Relaxed point defects in SCa (P63/mmc)

Each is one defect in a periodic cell, named by the atoms that it adds and removes. Nearby atoms may have rearranged, and its site needn't be the most stable one. Unless it was free, the lattice is the bulk crystal's, which may come from another functional.

One Ca vacancy (107 Ca and 108 S atoms, charge -2), relaxed in r2SCAN:
215
Lattice="12.0451 0 0 6.0226 10.4314 0 0 0 39.8135" pbc="T T T"
Ca 4.016 2.318 1.686
Ca 8.031 2.309 1.671
Ca 12.045 2.318 1.685
Ca 6.015 5.8 1.671
Ca 10.046 5.799 1.67
Ca 14.054 5.793 1.68
Ca 8.03 9.271 1.685
Ca 12.044 9.274 1.681
Ca 16.064 9.273 1.679
S 2.009 1.159 3.27
S 6.03 1.153 3.268
S 10.035 1.151 3.268
S 4.012 4.645 3.268
S 8.032 4.637 3.254
S 12.052 4.645 3.268
S 6.015 8.115 3.269
S 10.048 8.115 3.268
S 14.056 8.115 3.282
Ca 0.042 0.024 5.028
Ca 3.974 0.024 5.028
Ca 8.031 0.01 4.971
Ca 2.008 3.428 5.029
Ca 6.028 3.48 4.966
Ca 10.037 3.479 4.965
Ca 4.025 6.949 4.971
Ca 8.032 6.951 4.966
Ca 12.038 6.95 4.971
S 4.086 2.359 6.523
S 11.98 2.359 6.524
S 8.033 9.195 6.524
S 8.033 2.314 6.598
S 6.02 5.8 6.598
S 10.045 5.799 6.598
S 14.055 5.802 6.581
S 12.052 9.271 6.581
S 16.057 9.27 6.581
Ca 5.947 1.167 8.237
Ca 10.117 1.168 8.237
Ca 3.985 4.567 8.236
Ca 8.034 4.639 8.235
Ca 12.079 4.567 8.237
Ca 14.054 8.115 8.248
Ca 6.07 8.177 8.237
Ca 9.995 8.178 8.237
S 8.032 0.009 9.953
S 6.033 3.483 9.973
S 10.033 3.483 9.974
S 14.057 3.629 10.026
S 8.033 6.949 9.974
S 4.023 6.952 9.953
S 12.042 6.952 9.953
S 10.169 10.36 10.027
S 17.943 10.359 10.027
Ca 2.007 1.16 11.278
Ca 14.052 8.114 11.642
Ca 6.026 1.141 11.656
Ca 10.035 1.14 11.656
Ca 4.002 4.648 11.656
Ca 8.033 4.638 11.659
Ca 12.062 4.649 11.655
Ca 6.005 8.12 11.656
Ca 10.058 8.121 11.654
S 4.012 2.316 13.307
S 8.031 2.318 13.346
S 12.053 2.316 13.306
S 6.023 5.797 13.346
S 10.041 5.798 13.346
S 8.033 9.281 13.305
S 14.054 5.817 13.363
S 12.064 9.264 13.363
S 16.042 9.262 13.363
Ca 0.018 0.01 14.899
Ca 3.997 0.012 14.902
Ca 2.009 3.456 14.901
Ca 6.006 3.468 14.931
Ca 10.052 3.468 14.931
Ca 8.029 6.972 14.931
Ca 12.048 6.956 14.955
Ca 16.059 6.954 14.956
Ca 14.052 10.43 14.956
S 2.007 1.159 16.624
S 6.017 1.158 16.632
S 10.047 1.157 16.631
S 4.011 4.632 16.633
S 8.031 4.637 16.624
S 12.052 4.631 16.631
S 6.026 8.123 16.631
S 10.036 8.122 16.63
S 14.054 8.115 16.649
Ca 4.011 2.316 18.232
Ca 8.031 2.319 18.228
Ca 12.049 2.316 18.233
Ca 6.023 5.796 18.228
Ca 10.037 5.795 18.228
Ca 14.054 5.793 18.237
Ca 8.03 9.277 18.233
Ca 12.043 9.274 18.237
Ca 16.063 9.274 18.238
S 0 0 19.921
S 4.017 0 19.922
S 8.031 0.003 19.921
S 2.008 3.479 19.921
S 6.024 3.479 19.917
S 10.038 3.478 19.917
S 4.018 6.953 19.922
S 8.03 6.954 19.917
S 12.044 6.953 19.921
Ca 2.007 1.158 21.533
Ca 6.023 1.161 21.536
Ca 10.038 1.161 21.535
Ca 4.016 4.635 21.537
Ca 8.031 4.636 21.535
Ca 12.042 4.635 21.535
Ca 6.024 8.113 21.535
Ca 10.036 8.111 21.535
Ca 14.053 8.113 21.534
S 4.013 2.316 23.211
S 8.031 2.318 23.212
S 12.047 2.317 23.212
S 6.023 5.796 23.211
S 10.038 5.796 23.212
S 14.052 5.795 23.209
S 8.031 9.274 23.212
S 12.044 9.272 23.209
S 16.061 9.272 23.211
Ca -0.002 -0.001 24.841
Ca 6.021 3.477 24.838
Ca 10.038 3.478 24.839
Ca 14.053 3.48 24.84
Ca 8.031 6.953 24.84
Ca 12.046 6.954 24.84
Ca 16.058 6.952 24.839
Ca 10.04 10.43 24.841
Ca 14.05 10.429 24.839
S 2.008 1.16 26.499
S 6.023 1.161 26.501
S 10.035 1.16 26.5
S 4.016 4.636 26.502
S 8.029 4.634 26.501
S 12.044 4.636 26.503
S 6.021 8.11 26.5
S 10.037 8.112 26.502
S 14.052 8.113 26.503
Ca 4.014 2.316 28.141
Ca 8.029 2.317 28.145
Ca 12.045 2.314 28.141
Ca 6.022 5.794 28.144
Ca 10.035 5.794 28.143
Ca 14.053 5.793 28.141
Ca 8.027 9.274 28.139
Ca 12.043 9.274 28.141
Ca 16.062 9.274 28.141
S 2.005 3.474 29.854
S 6.018 3.474 29.855
S 10.039 3.474 29.855
S 8.028 6.957 29.855
S 12.045 6.953 29.855
S 16.057 6.955 29.854
S 6.022 10.429 29.854
S 10.033 10.43 29.854
S 14.053 10.427 29.854
Ca 4.013 2.316 31.581
Ca 8.029 2.317 31.578
Ca 12.045 2.314 31.581
Ca 6.022 5.794 31.579
Ca 10.035 5.793 31.579
Ca 14.054 5.792 31.58
Ca 8.027 9.274 31.582
Ca 12.043 9.275 31.58
Ca 16.062 9.274 31.581
S 2.008 1.16 33.211
S 6.023 1.161 33.209
S 10.036 1.161 33.21
S 4.017 4.635 33.209
S 8.029 4.635 33.208
S 12.044 4.635 33.207
S 6.022 8.111 33.21
S 10.037 8.112 33.208
S 14.052 8.113 33.206
Ca 0.001 0 34.882
Ca 4.015 0 34.883
Ca 2.007 3.478 34.883
Ca 6.022 3.477 34.886
Ca 10.037 3.479 34.885
Ca 8.031 6.952 34.884
Ca 12.045 6.953 34.883
Ca 16.058 6.953 34.884
Ca 14.051 10.43 34.884
S 4.014 2.318 36.501
S 8.031 2.318 36.501
S 12.046 2.318 36.501
S 6.023 5.796 36.501
S 10.039 5.797 36.501
S 14.052 5.793 36.5
S 8.031 9.273 36.501
S 12.043 9.272 36.5
S 16.064 9.274 36.499
Ca 2.007 1.158 38.193
Ca 6.022 1.157 38.188
Ca 10.039 1.158 38.188
Ca 4.014 4.637 38.188
Ca 8.032 4.636 38.189
Ca 12.045 4.636 38.189
Ca 6.023 8.115 38.189
Ca 10.038 8.114 38.19
Ca 14.054 8.113 38.181
S 0.001 0.001 39.794
S 4.016 0.001 39.794
S 2.008 3.478 39.794
S 6.022 3.477 39.792
S 10.041 3.476 39.792
S 8.031 6.957 39.791
S 12.053 6.958 39.787
S 16.056 6.958 39.787
S 14.054 10.426 39.787

One Ca vacancy (107 Ca and 108 S atoms, charge -1, atomic moments summing to 0.6 μB), relaxed in r2SCAN:
215
Lattice="12.0451 0 0 6.0226 10.4314 0 0 0 39.8135" pbc="T T T"
Ca 4.017 2.319 1.672
Ca 8.032 2.311 1.656
Ca 12.046 2.319 1.672
Ca 6.017 5.8 1.656
Ca 10.045 5.799 1.655
Ca 14.056 5.793 1.667
Ca 8.031 9.272 1.671
Ca 12.045 9.276 1.666
Ca 16.066 9.275 1.668
S 2.009 1.159 3.281
S 6.03 1.153 3.28
S 10.035 1.152 3.283
S 4.014 4.646 3.28
S 8.033 4.638 3.269
S 12.052 4.646 3.281
S 6.017 8.115 3.284
S 10.049 8.115 3.282
S 14.055 8.115 3.294
Ca 8.031 0.009 4.95
Ca 6.025 3.479 4.942
Ca 10.041 3.481 4.945
Ca 4.022 6.95 4.949
Ca 8.035 6.954 4.947
Ca 0.041 0.025 5.004
Ca 3.977 0.026 5.003
Ca 2.011 3.432 5.003
Ca 12.041 6.952 4.953
S 4.084 2.359 6.523
S 11.983 2.357 6.536
S 8.031 9.199 6.536
S 8.029 2.316 6.598
S 6.018 5.794 6.599
S 10.047 5.798 6.602
S 14.057 5.797 6.591
S 12.049 9.275 6.591
S 16.056 9.27 6.593
Ca 5.948 1.185 8.21
Ca 10.096 1.188 8.197
Ca 3.996 4.558 8.215
Ca 8.034 4.639 8.219
Ca 12.072 4.574 8.22
Ca 6.074 8.148 8.197
Ca 14.046 8.108 8.225
Ca 9.996 8.163 8.216
S 12.042 6.954 9.948
S 6.034 3.482 9.972
S 10.031 3.473 9.97
S 14.055 3.618 10.021
S 8.024 6.95 9.97
S 16.058 6.953 9.952
S 17.903 10.335 10.012
S 10.168 10.358 10.019
S 14.05 10.43 9.952
Ca 2.018 1.169 11.372
Ca 6.027 1.16 11.678
Ca 10.023 1.169 11.689
Ca 4.012 4.64 11.674
Ca 8.036 4.64 11.667
Ca 12.058 4.655 11.665
Ca 6.021 8.095 11.688
Ca 10.059 8.111 11.667
Ca 14.047 8.109 11.663
S 4.004 2.312 13.295
S 8.026 2.322 13.337
S 12.059 2.313 13.288
S 6.023 5.79 13.336
S 10.042 5.797 13.333
S 14.058 5.813 13.347
S 8.032 9.287 13.286
S 12.061 9.269 13.345
S 16.047 9.265 13.338
Ca 0.016 0.01 14.923
Ca 4.001 0.01 14.927
Ca 2.009 3.462 14.927
Ca 10.053 3.473 14.948
Ca 8.033 6.97 14.946
Ca 6.009 3.47 14.955
Ca 12.051 6.958 14.968
Ca 16.058 6.957 14.972
Ca 14.053 10.429 14.971
S 2.007 1.159 16.609
S 6.018 1.159 16.616
S 10.046 1.16 16.614
S 4.013 4.632 16.616
S 8.032 4.638 16.607
S 12.05 4.633 16.614
S 6.028 8.121 16.613
S 10.036 8.12 16.613
S 14.054 8.116 16.634
Ca 4.011 2.316 18.246
Ca 8.031 2.321 18.244
Ca 12.051 2.317 18.247
Ca 6.025 5.796 18.244
Ca 10.036 5.795 18.246
Ca 8.031 9.278 18.248
Ca 14.055 5.792 18.25
Ca 12.042 9.276 18.251
Ca 16.066 9.275 18.25
S 0 0.001 19.91
S 4.017 0.002 19.911
S 8.032 0.002 19.908
S 2.009 3.479 19.911
S 6.022 3.477 19.906
S 10.04 3.476 19.905
S 4.017 6.954 19.909
S 8.029 6.956 19.905
S 12.047 6.955 19.908
Ca 2.007 1.159 21.545
Ca 6.025 1.16 21.547
Ca 10.038 1.161 21.548
Ca 4.017 4.637 21.548
Ca 8.032 4.637 21.542
Ca 12.043 4.636 21.546
Ca 6.024 8.113 21.547
Ca 10.037 8.112 21.545
Ca 14.054 8.114 21.548
S 4.014 2.317 23.203
S 8.03 2.32 23.204
S 12.047 2.318 23.205
S 6.026 5.795 23.204
S 10.037 5.796 23.204
S 14.051 5.794 23.201
S 8.031 9.273 23.204
S 12.043 9.272 23.201
S 16.062 9.273 23.203
Ca 4.018 -0.001 24.849
Ca 2.009 3.48 24.848
Ca 6.021 3.477 24.846
Ca 10.038 3.478 24.846
Ca 8.031 6.954 24.848
Ca 12.046 6.954 24.846
Ca 16.058 6.953 24.844
Ca 6.021 10.43 24.848
Ca 14.051 10.429 24.844
S 2.007 1.159 26.496
S 6.025 1.159 26.498
S 10.034 1.159 26.497
S 4.016 4.637 26.499
S 8.029 4.634 26.497
S 12.043 4.636 26.499
S 6.02 8.11 26.497
S 10.038 8.111 26.498
S 14.053 8.113 26.502
Ca 4.014 2.316 28.142
Ca 8.029 2.318 28.148
Ca 12.044 2.315 28.143
Ca 6.023 5.794 28.147
Ca 10.034 5.793 28.146
Ca 14.052 5.791 28.146
Ca 8.028 9.272 28.141
Ca 12.041 9.274 28.146
Ca 16.063 9.274 28.146
S 0.003 -0.001 29.855
S 4.007 0 29.856
S 2.006 3.471 29.856
S 6.017 3.475 29.855
S 10.039 3.474 29.855
S 8.028 6.957 29.855
S 12.043 6.952 29.855
S 16.058 6.953 29.855
S 14.052 10.428 29.855
Ca 4.015 2.317 31.58
Ca 8.028 2.318 31.576
Ca 12.043 2.314 31.58
Ca 6.023 5.793 31.577
Ca 10.033 5.793 31.577
Ca 14.053 5.791 31.577
Ca 8.027 9.271 31.581
Ca 12.042 9.274 31.576
Ca 16.063 9.273 31.577
S 2.008 1.16 33.214
S 6.024 1.158 33.214
S 10.034 1.159 33.215
S 4.015 4.637 33.214
S 8.029 4.634 33.216
S 12.044 4.636 33.212
S 6.02 8.11 33.215
S 10.039 8.112 33.213
S 14.053 8.113 33.211
Ca 0.001 0 34.876
Ca 4.015 0 34.876
Ca 8.028 -0.001 34.88
Ca 2.008 3.477 34.877
Ca 6.021 3.476 34.878
Ca 10.039 3.477 34.878
Ca 4.014 6.952 34.88
Ca 8.031 6.955 34.876
Ca 12.045 6.953 34.878
S 4.014 2.318 36.514
S 8.031 2.321 36.511
S 12.047 2.318 36.513
S 6.026 5.795 36.512
S 10.037 5.796 36.512
S 14.052 5.793 36.51
S 8.032 9.273 36.513
S 12.043 9.272 36.51
S 16.064 9.274 36.509
Ca 2.007 1.158 38.183
Ca 6.024 1.157 38.179
Ca 10.04 1.158 38.179
Ca 4.014 4.639 38.179
Ca 8.033 4.637 38.184
Ca 12.046 4.637 38.18
Ca 6.022 8.116 38.18
Ca 10.04 8.114 38.182
Ca 14.054 8.114 38.172
S 0.002 0.002 39.809
S 4.016 0.002 39.809
S 2.009 3.477 39.808
S 6.021 3.476 39.805
S 10.044 3.474 39.806
S 8.03 6.959 39.806
S 12.054 6.958 39.804
S 16.057 6.96 39.803
S 14.056 10.425 39.803

One interstitial S atom (108 Ca and 109 S atoms, charge -2), relaxed in r2SCAN:
217
Lattice="12.0451 0 0 6.0226 10.4314 0 0 0 39.8135" pbc="T T T"
Ca 4.017 2.319 1.663
Ca 8.031 2.316 1.656
Ca 12.045 2.315 1.654
Ca 6.021 5.798 1.655
Ca 10.036 5.795 1.656
Ca 14.057 5.797 1.654
Ca 8.027 9.274 1.655
Ca 12.049 9.276 1.654
Ca 16.061 9.274 1.656
S 2.002 1.157 3.243
S 6.031 1.157 3.246
S 4.017 4.646 3.243
S 8.032 4.638 3.246
S 12.048 4.638 3.246
S 10.04 8.116 3.243
S 10.04 1.152 3.25
S 6.016 8.12 3.251
S 14.062 8.119 3.251
Ca 6.031 3.484 4.949
Ca 10.038 3.452 4.94
Ca 8.01 6.97 4.939
Ca 12.067 6.97 4.94
Ca 0.008 0.006 4.97
Ca 8.025 0.007 4.97
Ca 14.051 3.481 4.952
Ca 4.017 6.945 4.97
Ca 10.038 10.426 4.95
S 4.023 2.321 6.449
S 10.041 5.798 6.464
S 8.031 2.319 6.551
S 12.048 2.319 6.551
S 6.024 5.799 6.552
S 14.056 5.799 6.552
S 8.03 9.277 6.552
S 12.05 9.279 6.553
S 16.062 9.273 6.577
Ca 10.041 1.185 8.25
Ca 8.115 4.686 8.206
Ca 11.967 4.685 8.208
Ca 10.039 8.023 8.209
Ca 2.099 1.215 8.321
Ca 5.945 1.214 8.321
Ca 4.019 4.542 8.319
Ca 6.045 8.105 8.251
Ca 14.035 8.105 8.252
S 8.038 0.002 9.948
S 12.045 0.002 9.947
S 4.022 2.322 9.944
S 4.019 6.961 9.949
S 10.042 3.474 9.952
S 6.447 3.722 9.951
S 13.636 3.719 9.953
S 8.028 6.958 9.953
S 12.049 6.957 9.953
S 10.032 9.952 9.955
Ca 2.101 1.212 11.573
Ca 5.943 1.211 11.575
Ca 10.041 1.18 11.649
Ca 4.021 4.539 11.576
Ca 6.041 8.108 11.65
Ca 14.039 8.107 11.648
Ca 8.115 4.683 11.698
Ca 11.965 4.682 11.698
Ca 10.04 8.022 11.696
S 8.033 2.316 13.347
S 12.048 2.313 13.348
S 6.023 5.798 13.345
S 14.06 5.801 13.344
S 8.031 9.276 13.346
S 12.051 9.276 13.345
S 16.06 9.274 13.326
S 4.021 2.32 13.447
S 10.039 5.799 13.434
Ca 0.008 0.001 14.927
Ca 8.022 0.006 14.928
Ca 6.033 3.483 14.949
Ca 14.047 3.483 14.947
Ca 4.019 6.946 14.929
Ca 10.04 10.423 14.948
Ca 10.04 3.454 14.958
Ca 8.008 6.969 14.958
Ca 12.068 6.967 14.958
S 10.04 1.151 16.646
S 6.017 8.119 16.649
S 14.062 8.119 16.645
S 2.002 1.156 16.65
S 6.031 1.157 16.652
S 4.017 4.645 16.651
S 8.034 4.639 16.652
S 12.046 4.638 16.653
S 10.039 8.112 16.653
Ca 4.015 2.319 18.235
Ca 8.03 2.316 18.242
Ca 12.046 2.315 18.243
Ca 6.02 5.795 18.242
Ca 10.037 5.795 18.246
Ca 14.058 5.796 18.242
Ca 8.028 9.276 18.243
Ca 12.048 9.275 18.242
Ca 16.061 9.273 18.241
S -0.001 0 19.934
S 4.016 0.002 19.933
S 8.033 0 19.934
S 2.009 3.478 19.934
S 6.023 3.478 19.933
S 10.039 3.475 19.934
S 4.017 6.957 19.935
S 8.028 6.957 19.933
S 12.049 6.956 19.932
Ca 2.007 1.158 21.539
Ca 6.023 1.158 21.539
Ca 10.039 1.158 21.542
Ca 4.015 4.637 21.539
Ca 8.031 4.637 21.54
Ca 12.045 4.637 21.54
Ca 6.022 8.115 21.542
Ca 10.038 8.113 21.539
Ca 14.053 8.113 21.541
S 4.014 2.319 23.22
S 8.03 2.318 23.22
S 12.047 2.319 23.22
S 6.022 5.796 23.221
S 10.038 5.796 23.221
S 14.053 5.795 23.219
S 8.031 9.273 23.221
S 12.045 9.273 23.22
S 16.06 9.272 23.221
Ca 4.016 0 24.84
Ca 12.044 0 24.841
Ca 6.022 3.477 24.84
Ca 10.037 3.478 24.84
Ca 14.052 3.479 24.841
Ca 8.03 6.953 24.841
Ca 12.045 6.954 24.84
Ca 16.058 6.953 24.841
Ca 14.051 10.43 24.84
S 2.007 1.159 26.507
S 6.023 1.159 26.507
S 10.036 1.159 26.507
S 4.015 4.636 26.507
S 8.029 4.635 26.506
S 12.044 4.637 26.508
S 6.022 8.113 26.506
S 10.038 8.113 26.507
S 14.052 8.113 26.508
Ca 4.015 2.317 28.139
Ca 8.029 2.318 28.139
Ca 12.043 2.316 28.138
Ca 6.022 5.795 28.138
Ca 10.034 5.793 28.139
Ca 14.053 5.794 28.139
Ca 8.028 9.271 28.138
Ca 12.044 9.274 28.139
Ca 16.061 9.272 28.138
S 2.005 3.475 29.855
S 6.022 3.477 29.856
S 10.036 3.475 29.855
S 4.014 6.952 29.855
S 8.028 6.953 29.856
S 12.043 6.952 29.855
S 6.022 10.43 29.855
S 10.034 10.429 29.856
S 14.052 10.43 29.855
Ca 4.015 2.317 31.57
Ca 8.03 2.316 31.572
Ca 12.044 2.315 31.572
Ca 6.022 5.795 31.572
Ca 10.036 5.793 31.572
Ca 14.053 5.794 31.571
Ca 8.027 9.271 31.572
Ca 12.045 9.272 31.571
Ca 16.061 9.272 31.571
S 2.009 1.16 33.204
S 6.021 1.16 33.203
S 10.037 1.158 33.205
S 4.015 4.634 33.203
S 8.029 4.635 33.203
S 12.046 4.635 33.202
S 6.022 8.112 33.205
S 10.038 8.113 33.202
S 14.053 8.112 33.204
Ca 0.001 -0.001 34.869
Ca 8.027 0 34.869
Ca 6.023 3.477 34.873
Ca 10.037 3.48 34.869
Ca 14.052 3.479 34.871
Ca 4.014 6.951 34.869
Ca 8.032 6.952 34.869
Ca 12.044 6.953 34.869
Ca 10.04 10.429 34.871
S 4.014 2.318 36.493
S 8.034 2.317 36.493
S 12.044 2.318 36.49
S 6.023 5.798 36.492
S 10.039 5.796 36.496
S 14.052 5.798 36.492
S 8.031 9.271 36.491
S 12.047 9.27 36.493
S 16.06 9.272 36.489
Ca 2.005 1.157 38.171
Ca 6.022 1.157 38.171
Ca 10.041 1.157 38.171
Ca 4.015 4.637 38.172
Ca 8.028 4.636 38.172
Ca 12.049 4.635 38.172
Ca 6.023 8.116 38.171
Ca 10.038 8.116 38.173
Ca 14.053 8.113 38.173
S 0 0 39.778
S 4.015 0.003 39.78
S 8.034 0.001 39.775
S 2.01 3.476 39.78
S 6.023 3.477 39.779
S 10.039 3.478 39.777
S 4.018 6.958 39.776
S 8.031 6.956 39.777
S 12.045 6.954 39.779

One interstitial S atom (108 Ca and 109 S atoms, charge -1, atomic moments summing to 0.6 μB), relaxed in r2SCAN:
217
Lattice="12.0451 0 0 6.0226 10.4314 0 0 0 39.8135" pbc="T T T"
Ca 4.015 2.318 1.649
Ca 8.03 2.316 1.643
Ca 12.045 2.315 1.644
Ca 6.021 5.796 1.643
Ca 10.035 5.794 1.641
Ca 14.057 5.795 1.643
Ca 8.027 9.274 1.643
Ca 12.047 9.277 1.642
Ca 16.062 9.274 1.644
S 2.001 1.156 3.264
S 6.029 1.157 3.265
S 10.037 1.152 3.268
S 4.016 4.643 3.266
S 8.032 4.638 3.266
S 12.045 4.64 3.262
S 6.017 8.116 3.269
S 10.04 8.113 3.262
S 14.06 8.118 3.268
Ca 6.028 3.479 4.934
Ca 10.042 3.458 4.925
Ca 14.045 3.479 4.933
Ca 4.015 6.953 4.949
Ca 8.017 6.968 4.925
Ca 12.062 6.968 4.925
Ca 10.037 10.426 4.935
Ca 0.001 0.001 4.952
Ca 8.027 0.002 4.952
S 4.014 2.321 6.479
S 10.05 5.803 6.497
S 8.034 2.316 6.562
S 12.045 2.311 6.564
S 6.025 5.801 6.565
S 14.049 5.801 6.568
S 8.026 9.276 6.566
S 12.046 9.273 6.573
S 16.058 9.271 6.586
Ca 10.04 1.172 8.246
Ca 4.006 4.622 8.238
Ca 8.125 4.689 8.175
Ca 11.987 4.659 8.208
Ca 6.037 8.113 8.244
Ca 10.03 8.053 8.213
Ca 14.04 8.11 8.242
Ca 2.066 1.191 8.276
Ca 5.983 1.176 8.26
S 4.266 2.537 9.949
S 10.033 3.48 9.95
S 6.466 3.646 9.95
S 4.011 6.938 9.95
S 8.027 6.941 9.95
S 12.047 6.951 9.95
S 14.038 10.427 9.95
S 18.055 10.419 9.949
S 13.665 3.525 9.95
S 9.932 10.083 9.95
Ca 2.065 1.19 11.623
Ca 5.982 1.176 11.639
Ca 10.04 1.171 11.653
Ca 4.005 4.621 11.661
Ca 8.125 4.688 11.724
Ca 11.987 4.659 11.692
Ca 6.037 8.113 11.655
Ca 10.03 8.053 11.687
Ca 14.04 8.11 11.659
S 8.033 2.316 13.335
S 12.045 2.311 13.334
S 6.026 5.8 13.333
S 14.048 5.8 13.331
S 8.026 9.275 13.332
S 12.045 9.273 13.327
S 16.058 9.27 13.313
S 4.014 2.32 13.419
S 10.05 5.803 13.402
Ca 0.001 0.001 14.945
Ca 8.027 0.003 14.946
Ca 4.015 6.952 14.948
Ca 6.028 3.479 14.964
Ca 10.041 3.457 14.972
Ca 14.045 3.478 14.964
Ca 8.017 6.968 14.972
Ca 12.062 6.967 14.973
Ca 10.036 10.426 14.963
S 2.001 1.155 16.634
S 6.029 1.156 16.632
S 10.037 1.152 16.629
S 4.016 4.643 16.632
S 8.031 4.638 16.631
S 12.045 4.639 16.634
S 6.017 8.116 16.628
S 10.039 8.113 16.634
S 14.059 8.118 16.628
Ca 4.014 2.318 18.248
Ca 8.03 2.316 18.253
Ca 12.045 2.315 18.254
Ca 6.02 5.796 18.254
Ca 10.036 5.794 18.255
Ca 14.056 5.796 18.254
Ca 8.027 9.274 18.254
Ca 12.047 9.276 18.255
Ca 16.061 9.273 18.253
S -0.001 -0.001 19.92
S 4.014 0.001 19.918
S 8.033 -0.001 19.921
S 2.008 3.476 19.918
S 6.022 3.477 19.918
S 10.038 3.477 19.919
S 4.016 6.957 19.92
S 8.03 6.955 19.919
S 12.046 6.955 19.919
Ca 2.006 1.158 21.549
Ca 6.022 1.157 21.548
Ca 4.013 4.636 21.548
Ca 8.03 4.636 21.55
Ca 12.046 4.635 21.549
Ca 10.037 8.115 21.549
Ca 14.052 8.113 21.55
Ca 10.039 1.159 21.55
Ca 6.023 8.114 21.55
S 4.015 2.318 23.211
S 8.03 2.317 23.211
S 12.045 2.318 23.213
S 6.021 5.795 23.211
S 10.039 5.796 23.209
S 14.052 5.795 23.211
S 8.03 9.272 23.212
S 12.045 9.271 23.211
S 16.06 9.272 23.213
Ca 0 0 24.847
Ca 8.027 -0.001 24.847
Ca 2.007 3.478 24.845
Ca 6.023 3.477 24.845
Ca 10.036 3.479 24.845
Ca 4.014 6.952 24.847
Ca 8.031 6.952 24.845
Ca 12.044 6.953 24.847
Ca 10.039 10.43 24.845
S 2.009 1.16 26.5
S 6.02 1.16 26.502
S 10.037 1.16 26.501
S 4.015 4.633 26.502
S 8.029 4.635 26.503
S 12.045 4.635 26.503
S 6.023 8.111 26.501
S 10.036 8.113 26.503
S 14.052 8.112 26.502
Ca 4.014 2.317 28.142
Ca 8.029 2.315 28.14
Ca 12.045 2.314 28.14
Ca 6.02 5.794 28.14
Ca 10.035 5.793 28.142
Ca 14.054 5.794 28.14
Ca 8.026 9.274 28.14
Ca 12.045 9.274 28.14
Ca 16.061 9.272 28.139
S 6.022 3.476 29.855
S 10.036 3.473 29.855
S 14.049 3.476 29.855
S 8.027 6.954 29.855
S 12.045 6.953 29.855
S 16.058 6.955 29.855
S 10.035 10.428 29.855
S 14.053 10.428 29.855
S 18.064 10.428 29.855
Ca 4.014 2.317 31.569
Ca 8.029 2.316 31.57
Ca 12.045 2.314 31.57
Ca 6.02 5.794 31.57
Ca 10.035 5.793 31.569
Ca 14.054 5.794 31.57
Ca 8.027 9.273 31.57
Ca 12.045 9.273 31.57
Ca 16.061 9.272 31.572
S 2.009 1.16 33.21
S 6.021 1.16 33.209
S 10.037 1.16 33.21
S 4.015 4.634 33.209
S 8.029 4.635 33.208
S 12.045 4.635 33.207
S 6.023 8.111 33.21
S 10.036 8.113 33.207
S 14.052 8.112 33.208
Ca 0 0 34.865
Ca 4.016 -0.001 34.866
Ca 8.027 -0.001 34.865
Ca 2.008 3.478 34.867
Ca 6.022 3.477 34.867
Ca 10.036 3.479 34.867
Ca 4.013 6.952 34.866
Ca 8.031 6.952 34.866
Ca 12.044 6.953 34.865
S 4.015 2.318 36.503
S 8.03 2.318 36.502
S 12.046 2.319 36.5
S 6.022 5.795 36.502
S 10.039 5.796 36.503
S 14.051 5.795 36.502
S 8.031 9.272 36.5
S 12.045 9.271 36.502
S 16.06 9.272 36.5
Ca 2.006 1.158 38.162
Ca 6.023 1.157 38.164
Ca 10.04 1.158 38.16
Ca 4.013 4.637 38.164
Ca 8.031 4.637 38.163
Ca 12.045 4.635 38.164
Ca 6.023 8.115 38.161
Ca 10.037 8.114 38.164
Ca 14.053 8.113 38.161
S -0.001 0 39.792
S 4.014 0.001 39.793
S 8.034 -0.001 39.791
S 2.008 3.476 39.793
S 6.023 3.477 39.793
S 10.038 3.475 39.792
S 4.016 6.958 39.792
S 8.029 6.956 39.793
S 12.047 6.955 39.794
